Relaxed crystal structures

BaBiSbSe2 (P4/nmm), relaxed in r2SCAN:
{"group": "P4/nmm", "origin": 2, "cell": {"a": 4.275, "c": 17.461}, "sites": [["Ba", "2c", 0.25, 0.25, 0.183], ["Bi", "2c", 0.25, 0.25, 0.5966], ["Sb", "2c", 0.25, 0.25, 0.9762], ["Se", "2c", 0.25, 0.25, 0.409], ["Se", "2c", 0.25, 0.25, 0.753]]}

BaBiSbSe2 (P3m1), relaxed in r2SCAN:
{"group": "P3m1", "cell": {"a": 4.436, "c": 29.176}, "sites": [["Ba", "1a", 0, 0, 0], ["Se", "1b", "1/3", "2/3", 0.0687], ["Ba", "1c", "2/3", "1/3", 0.1382], ["Se", "1a", 0, 0, 0.2061], ["Bi", "1b", "1/3", "2/3", 0.2694], ["Se", "1c", "2/3", "1/3", 0.3176], ["Sb", "1a", 0, 0, 0.4061], ["Sb", "1b", "1/3", "2/3", 0.4564], ["Sb", "1c", "2/3", "1/3", 0.5394], ["Bi", "1a", 0, 0, 0.5928], ["Se", "1b", "1/3", "2/3", 0.6822], ["Bi", "1c", "2/3", "1/3", 0.7308], ["Se", "1a", 0, 0, 0.7931], ["Ba", "1b", "1/3", "2/3", 0.8618], ["Se", "1c", "2/3", "1/3", 0.9306]]}

BaBiSbSe2 (Cm), relaxed in r2SCAN:
{"group": "Cm", "cell": {"a": 8.703, "b": 4.582, "c": 10.924, "beta": 122.6}, "sites": [["Ba", "2a", 0, 0, 0], ["Se", "2a", 0.4477, 0, 0.1927], ["Bi", "2a", 0.8213, 0, 0.4029], ["Sb", "2a", 0.2739, 0, 0.5613], ["Se", "2a", 0.5603, 0, 0.8176]]}

BaBiSbSe2 (Pm), relaxed in r2SCAN:
{"group": "Pm", "cell": {"a": 7.806, "b": 4.425, "c": 74.99, "beta": 91.08}, "sites": [["Se", "1a", 0, 0, 0], ["Se", "1b", 0.5027, 0.5, -0.0001], ["Bi", "1b", 0.8352, 0.5, 0.0185], ["Bi", "1a", 0.3368, 0, 0.0187], ["Se", "1a", 0.6707, 0, 0.0429], ["Se", "1b", 0.1769, 0.5, 0.0426], ["Ba", "1b", 0.5099, 0.5, 0.0693], ["Ba", "1a", 0.0102, 0, 0.0691], ["Se", "1a", 0.3408, 0, 0.0961], ["Se", "1b", 0.85, 0.5, 0.0953], ["Bi", "1b", 0.1887, 0.5, 0.1215], ["Ba", "1a", 0.6838, 0, 0.1217], ["Se", "1a", 0.0481, 0, 0.1412], ["Se", "1b", 0.4779, 0.5, 0.1445], ["Ba", "1a", 0.3372, 0, 0.1728], ["Se", "1a", 0.631, 0, 0.2038], ["Se", "1b", 0.1947, 0.5, 0.2011], ["Bi", "1b", 0.4884, 0.5, 0.2237], ["Ba", "1a", 0.9918, 0, 0.2239], ["Se", "1a", 0.3435, 0, 0.2487], ["Se", "1b", 0.8165, 0.5, 0.2502], ["Ba", "1b", 0.1682, 0.5, 0.2751], ["Bi", "1a", 0.6715, 0, 0.2752], ["Se", "1b", 0.529, 0.5, 0.2951], ["Se", "1a", 0.9653, 0, 0.2978], ["Ba", "1b", 0.8229, 0.5, 0.3261], ["Se", "1b", 0.1126, 0.5, 0.3576], ["Se", "1a", 0.6821, 0, 0.3544], ["Ba", "1b", 0.4765, 0.5, 0.3772], ["Bi", "1a", 0.9717, 0, 0.3773], ["Se", "1a", 0.3095, 0, 0.4036], ["Se", "1b", 0.8205, 0.5, 0.4027], ["Ba", "1b", 0.1502, 0.5, 0.4298], ["Ba", "1a", 0.6515, 0, 0.4296], ["Se", "1a", 0.981, 0, 0.4568], ["Se", "1b", 0.4923, 0.5, 0.4558], ["Bi", "1b", 0.8298, 0.5, 0.4821], ["Ba", "1a", 0.3251, 0, 0.4822], ["Se", "1a", 0.6888, 0, 0.5019], ["Se", "1b", 0.1197, 0.5, 0.505], ["Ba", "1a", 0.9785, 0, 0.5333], ["Se", "1a", 0.2675, 0, 0.5648], ["Se", "1b", 0.8375, 0.5, 0.5616], ["Bi", "1b", 0.1268, 0.5, 0.5845], ["Ba", "1a", 0.6317, 0, 0.5844], ["Se", "1a", 0.9747, 0, 0.61], ["Se", "1b", 0.4656, 0.5, 0.6108], ["Ba", "1b", 0.8057, 0.5, 0.6367], ["Ba", "1a", 0.3054, 0, 0.637], ["Se", "1a", 0.6448, 0, 0.6632], ["Se", "1b", 0.1387, 0.5, 0.6634], ["Bi", "1b", 0.4804, 0.5, 0.6875], ["Bi", "1a", 0.9788, 0, 0.6873], ["Se", "1a", 0.3155, 0, 0.706], ["Se", "1b", 0.8129, 0.5, 0.7061], ["Bi", "1b", 0.1496, 0.5, 0.7401], ["Bi", "1a", 0.6492, 0, 0.7401], ["Sb", "1a", 0.9854, 0, 0.7608], ["Sb", "1b", 0.485, 0.5, 0.7608], ["Sb", "1b", 0.8201, 0.5, 0.792], ["Sb", "1a", 0.3188, 0, 0.7921], ["Sb", "1a", 0.656, 0, 0.8113], ["Sb", "1b", 0.1554, 0.5, 0.8115], ["Bi", "1b", 0.4877, 0.5, 0.8432], ["Sb", "1a", 0.9908, 0, 0.8439], ["Sb", "1a", 0.3196, 0, 0.8637], ["Sb", "1b", 0.8315, 0.5, 0.8634], ["Sb", "1b", 0.1589, 0.5, 0.8944], ["Sb", "1a", 0.6598, 0, 0.8944], ["Sb", "1a", 0.9949, 0, 0.9138], ["Sb", "1b", 0.4964, 0.5, 0.9138], ["Sb", "1b", 0.8303, 0.5, 0.9451], ["Sb", "1a", 0.3301, 0, 0.9451], ["Bi", "1a", 0.6661, 0, 0.9658], ["Bi", "1b", 0.166, 0.5, 0.9658]]}

BaBiSbSe2 (P21/m), relaxed in r2SCAN:
{"group": "P2_1/m", "cell": {"a": 8.096, "b": 4.437, "c": 69.121, "beta": 91.65}, "sites": [["Ba", "2e", 0.2499, 0.25, -0.0004], ["Se", "2e", 0.0826, 0.75, 0.0286], ["Se", "2e", 0.5868, 0.25, 0.0279], ["Bi", "2e", 0.9306, 0.25, 0.0554], ["Ba", "2e", 0.4252, 0.75, 0.0563], ["Se", "2e", 0.7899, 0.75, 0.0763], ["Se", "2e", 0.2127, 0.25, 0.0799], ["Ba", "2e", 0.0733, 0.75, 0.1103], ["Se", "2e", 0.3592, 0.75, 0.1441], ["Se", "2e", 0.9325, 0.25, 0.1407], ["Bi", "2e", 0.2178, 0.25, 0.1651], ["Ba", "2e", 0.722, 0.75, 0.1641], ["Se", "2e", 0.0703, 0.75, 0.1914], ["Se", "2e", 0.5523, 0.25, 0.1926], ["Ba", "2e", 0.9008, 0.25, 0.2199], ["Bi", "2e", 0.4047, 0.75, 0.2188], ["Se", "2e", 0.2636, 0.25, 0.2399], ["Se", "2e", 0.6899, 0.75, 0.2432], ["Ba", "2e", 0.55, 0.25, 0.2736], ["Se", "2e", 0.8367, 0.25, 0.307], ["Se", "2e", 0.4074, 0.75, 0.3041], ["Ba", "2e", 0.1938, 0.25, 0.3282], ["Bi", "2e", 0.6895, 0.75, 0.3279], ["Se", "2e", 1.0255, 0.75, 0.3558], ["Se", "2e", 0.5435, 0.25, 0.3537], ["Bi", "2e", 0.7944, 0.25, 0.3824], ["Bi", "2e", 0.287, 0.75, 0.383], ["Sb", "2e", 0.6523, 0.75, 0.4064], ["Sb", "2e", 0.1501, 0.25, 0.407], ["Sb", "2e", 0.4129, 0.25, 0.4361], ["Sb", "2e", 0.9178, 0.75, 0.4357], ["Sb", "2e", 0.2834, 0.75, 0.4588], ["Sb", "2e", 0.7939, 0.25, 0.4591], ["Sb", "2e", 0.0624, 0.25, 0.4882], ["Bi", "2e", 0.5685, 0.75, 0.4873]]}

Ba3Bi2Se6 (C2/m), no spin, relaxed in r2SCAN:
{"group": "C2/m", "cell": {"a": 7.848, "b": 13.58, "c": 7.555, "beta": 109.75}, "sites": [["Bi", "4g", 0, 0.3312, 0], ["Se", "4i", 0.7207, 0, 0.2167], ["Se", "8j", 0.7568, 0.3213, 0.2324], ["Ba", "2d", 0, 0.5, 0.5], ["Ba", "4h", 0, 0.1562, 0.5]]}

BaBiSbSe2 (P21/m), relaxed in r2SCAN:
{"group": "P2_1/m", "cell": {"a": 8.124, "b": 4.45, "c": 39.328, "beta": 94.9}, "sites": [["Ba", "2e", 0.2498, 0.25, -0.0007], ["Se", "2e", 0.0969, 0.75, 0.0503], ["Se", "2e", 0.5997, 0.25, 0.0491], ["Bi", "2e", 0.9577, 0.25, 0.0973], ["Ba", "2e", 0.4528, 0.75, 0.0992], ["Se", "2e", 0.8273, 0.75, 0.134], ["Se", "2e", 0.2507, 0.25, 0.1405], ["Ba", "2e", 0.1267, 0.75, 0.1939], ["Se", "2e", 0.4297, 0.75, 0.2525], ["Se", "2e", 0.9997, 0.25, 0.2476], ["Bi", "2e", 0.2932, 0.25, 0.2893], ["Ba", "2e", 0.7965, 0.75, 0.2899], ["Se", "2e", 0.6414, 0.25, 0.3381], ["Se", "2e", 0.1594, 0.75, 0.3346], ["Bi", "2e", 0.422, 0.75, 0.3848], ["Bi", "2e", 0.9136, 0.25, 0.3865], ["Sb", "2e", 0.2889, 0.25, 0.4266], ["Sb", "2e", 0.7883, 0.75, 0.4287], ["Sb", "2e", 0.0618, 0.75, 0.4803], ["Sb", "2e", 0.5576, 0.25, 0.4797]]}

Ba3Bi2Se6 (R-3m), no spin, relaxed in r2SCAN:
{"group": "R-3m", "cell": {"a": 4.458, "c": 64.016}, "sites": [["Ba", "3a", 0, 0, 0], ["Se", "6c", 0, 0, 0.3647], ["Ba", "6c", 0, 0, 0.7294], ["Se", "6c", 0, 0, 0.0937], ["Bi", "6c", 0, 0, 0.4561], ["Se", "6c", 0, 0, 0.811]]}

BaBiSbSe2 (P21/m), no spin, relaxed in r2SCAN:
{"group": "P2_1/m", "cell": {"a": 8.277, "b": 4.442, "c": 63.819, "beta": 90.8}, "sites": [["Ba", "2e", 0.2501, 0.25, -0.0002], ["Se", "2e", 0.579, 0.25, 0.0307], ["Se", "2e", 0.0821, 0.75, 0.0305], ["Ba", "2e", 0.9137, 0.25, 0.0613], ["Ba", "2e", 0.4112, 0.75, 0.0611], ["Se", "2e", 0.2392, 0.25, 0.0922], ["Se", "2e", 0.742, 0.75, 0.0906], ["Ba", "2e", 0.5896, 0.25, 0.1213], ["Bi", "2e", 0.0883, 0.75, 0.1211], ["Se", "2e", 0.9497, 0.25, 0.145], ["Se", "2e", 0.367, 0.75, 0.145], ["Ba", "2e", 0.2618, 0.25, 0.1804], ["Bi", "2e", 0.8008, 0.25, 0.1976], ["Se", "2e", 0.5426, 0.75, 0.1969], ["Se", "2e", 0.0202, 0.75, 0.2026], ["Se", "2e", 0.289, 0.25, 0.234], ["Se", "2e", 0.7672, 0.25, 0.2399], ["Bi", "2e", 0.5076, 0.75, 0.2393], ["Ba", "2e", 0.0478, 0.75, 0.2559], ["Se", "2e", 0.3676, 0.75, 0.2906], ["Se", "2e", 0.9419, 0.25, 0.2919], ["Ba", "2e", 0.7175, 0.75, 0.3159], ["Bi", "2e", 0.2241, 0.25, 0.3147], ["Se", "2e", 0.5509, 0.25, 0.3455], ["Se", "2e", 0.079, 0.75, 0.3421], ["Bi", "2e", 0.3137, 0.75, 0.3736], ["Bi", "2e", 0.8069, 0.25, 0.3744], ["Sb", "2e", 0.1694, 0.25, 0.3993], ["Sb", "2e", 0.6685, 0.75, 0.4001], ["Sb", "2e", 0.9221, 0.75, 0.4314], ["Sb", "2e", 0.4273, 0.25, 0.4308], ["Sb", "2e", 0.7914, 0.25, 0.4559], ["Sb", "2e", 0.3036, 0.75, 0.4562], ["Sb", "2e", 0.5634, 0.75, 0.4874], ["Bi", "2e", 0.0688, 0.25, 0.4863]]}
